Relaxed crystal structures

Rb2ZrF6 (P-3m1), relaxed in PBE:
{"group": "P-3m1", "cell": {"a": 6.26, "c": 4.953}, "sites": [["Rb", "2d", "1/3", "2/3", 0.3136], ["Zr", "1a", 0, 0, 0], ["F", "6i", 0.1563, 0.8437, 0.7745]]}

RbTaF6 (Fm-3m), relaxed in PBE:
{"group": "Fm-3m", "cell": {"a": 9.558}, "sites": [["Rb", "4b", 0.5, 0.5, 0.5], ["Ta", "4a", 0, 0, 0], ["F", "24e", 0.2012, 0, 0]]}

RbTaF6 (Cmcm), relaxed in PBE:
{"group": "Cmcm", "cell": {"a": 7.311, "b": 14.176, "c": 9.531}, "sites": [["Rb", "4c", 0, 0.1444, 0.25], ["Ta", "4c", 0, 0.8583, 0.25], ["F", "8g", 0.18, 0.9569, 0.25], ["F", "8g", 0.1895, 0.764, 0.25], ["F", "8f", 0, 0.8562, 0.0481]]}

RbTaF6 (P63mc), relaxed in PBE:
{"group": "P6_3mc", "cell": {"a": 7.147, "c": 12.138}, "sites": [["Rb", "2b", "1/3", "2/3", 0.3136], ["Ta", "2b", "1/3", "2/3", 0.0018], ["F", "6c", 0.2093, 0.7907, 0.0963], ["F", "6c", 0.4613, 0.5387, 0.9109]]}

RbNbF6 (R-3m), relaxed in PBE:
{"group": "R-3m", "cell": {"a": 7.961, "c": 8.143}, "sites": [["Rb", "3a", 0, 0, 0], ["Nb", "3b", 0, 0, 0.5], ["F", "18h", 0.1126, 0.8874, 0.6384]]}

RbSbF6 (Cmcm), relaxed in PBE:
{"group": "Cmcm", "cell": {"a": 7.303, "b": 14.12, "c": 9.507}, "sites": [["Rb", "4c", 0, 0.1437, 0.25], ["Sb", "4c", 0, 0.8568, 0.25], ["F", "8g", 0.1823, 0.9548, 0.25], ["F", "8g", 0.1869, 0.761, 0.25], ["F", "8f", 0, 0.8557, 0.0477]]}
